Relaxed crystal structures

AuAlO2 (P63/mmc), relaxed in r2SCANh:
{"group": "P6_3/mmc", "cell": {"a": 2.897, "c": 12.162}, "sites": [["Au", "2c", "1/3", "2/3", 0.25], ["Al", "2a", 0, 0, 0], ["O", "4f", "1/3", "2/3", 0.0773]]}

LuAuO2 (P63/mmc), relaxed in r2SCANh:
{"group": "P6_3/mmc", "cell": {"a": 3.448, "c": 12.116}, "sites": [["Au", "2c", "1/3", "2/3", 0.25], ["Lu", "2a", 0, 0, 0], ["O", "4f", "1/3", "2/3", 0.083]]}

TlLuO2 (P63/mmc), relaxed in r2SCANh:
{"group": "P6_3/mmc", "cell": {"a": 3.391, "c": 12.881}, "sites": [["Tl", "2c", "1/3", "2/3", 0.25], ["Lu", "2a", 0, 0, 0], ["O", "4f", "1/3", "2/3", 0.5855]]}

TlF (P63/mmc), relaxed in r2SCANh:
{"group": "P6_3/mmc", "cell": {"a": 3.871, "c": 13.202}, "sites": [["Tl", "2c", "1/3", "2/3", 0.25], ["Tl", "2a", 0, 0, 0], ["F", "4f", "1/3", "2/3", 0.6249]]}

YAuO2 (P63/mmc), relaxed in r2SCANh:
{"group": "P6_3/mmc", "cell": {"a": 3.55, "c": 12.033}, "sites": [["Au", "2c", "1/3", "2/3", 0.25], ["Y", "2a", 0, 0, 0], ["O", "4f", "1/3", "2/3", 0.0825]]}

LuCuO2 (P63/mmc), relaxed in r2SCANh:
{"group": "P6_3/mmc", "cell": {"a": 3.426, "c": 11.377}, "sites": [["Cu", "2c", "1/3", "2/3", 0.25], ["Lu", "2a", 0, 0, 0], ["O", "4f", "1/3", "2/3", 0.0906]]}

RbLuO2 (P63/mmc), relaxed in r2SCANh:
{"group": "P6_3/mmc", "cell": {"a": 3.397, "c": 12.94}, "sites": [["Rb", "2c", "1/3", "2/3", 0.25], ["Lu", "2a", 0, 0, 0], ["O", "4f", "1/3", "2/3", 0.5871]]}

CsLuO2 (P4/nmm), relaxed in r2SCANh:
{"group": "P4/nmm", "origin": 2, "cell": {"a": 4.182, "c": 9.53}, "sites": [["Cs", "2c", 0.25, 0.25, 0.8704], ["Lu", "2c", 0.25, 0.25, 0.4143], ["O", "2b", 0.75, 0.25, 0.5], ["O", "2c", 0.25, 0.25, 0.2074]]}
